Relaxed point defects in Cs2Cd3S4 (Ibam)

Each is one defect in a periodic cell, named by the atoms that it adds and removes. Nearby atoms may have rearranged, and its site needn't be the most stable one. Unless it was free, the lattice is the bulk crystal's, which may come from another functional.

One Cd vacancy (Cd23Cs16S32), relaxed in r2SCAN+rVV10:
71
Lattice="12.4369 0 0 -6.2185 11.7655 0 -12.4369 0 14.2299" pbc="T T T"
Cs -4.834 10.317 0.027
Cs 10.98 1.49 0.052
Cs 1.549 4.508 0.096
S -1.427 4.631 1.849
S 4.53 10.032 1.963
S 8.074 1.553 2.089
S -4.88 7.347 2.098
S 1.284 7.546 2.077
S 4.69 4.102 2.176
S -1.911 10.311 2.162
S 0.803 1.51 2.864
Cd -2.853 3.365 3.335
Cd -9.061 11.743 3.41
Cd 3.113 8.352 3.544
Cd 6.217 2.404 3.557
Cd 6.217 5.705 3.557
Cd -0.001 5.786 3.557
Cd -3.116 8.352 3.57
Cd -6.22 9.105 3.557
Cd -0.001 9.318 3.557
Cd -3.379 11.743 3.704
Cd 2.85 3.365 3.779
S -0.806 1.51 4.25
S -4.693 4.102 4.938
S 4.36 1.553 5.025
S -7.56 7.347 5.016
S -1.287 7.546 5.037
S 1.908 10.311 4.952
S -4.533 10.032 5.151
S 1.424 4.631 5.265
Cs -1.552 4.508 7.018
Cs 1.454 1.49 7.062
Cs -7.921 4.506 7.13
Cs -4.551 7.185 7.118
Cs 1.665 7.419 7.135
Cs -7.605 10.317 7.088
Cs -1.539 10.359 7.129
Cs -4.889 1.362 7.166
S -1.744 1.592 9.114
S -8.01 1.597 9.204
S -4.899 4.292 9.158
S 1.36 4.307 9.216
S -7.566 7.47 9.189
S -1.35 7.477 9.182
S -10.669 10.219 9.197
S -4.469 10.204 9.182
Cd -3.102 3.368 10.615
Cd -3.069 0.026 10.656
Cd 3.066 0.026 10.688
Cd -6.22 2.53 10.672
Cd -0.001 2.541 10.672
Cd -9.338 3.368 10.729
Cd -12.438 5.898 10.672
Cd -6.22 5.879 10.672
Cd -9.325 8.439 10.68
Cd -3.115 8.439 10.664
Cd -12.438 9.25 10.672
Cd -6.22 9.236 10.672
S -4.429 1.597 12.14
S -1.363 4.307 12.128
S -14.208 10.219 12.147
S -10.696 1.592 12.23
S -7.54 4.292 12.186
S -11.09 7.477 12.162
S -4.874 7.47 12.155
S -7.971 10.204 12.162
Cs -7.551 1.362 14.178
Cs -4.519 4.506 14.214
Cs -7.889 7.185 14.226
Cs -14.104 7.419 14.209
Cs -10.901 10.359 14.215
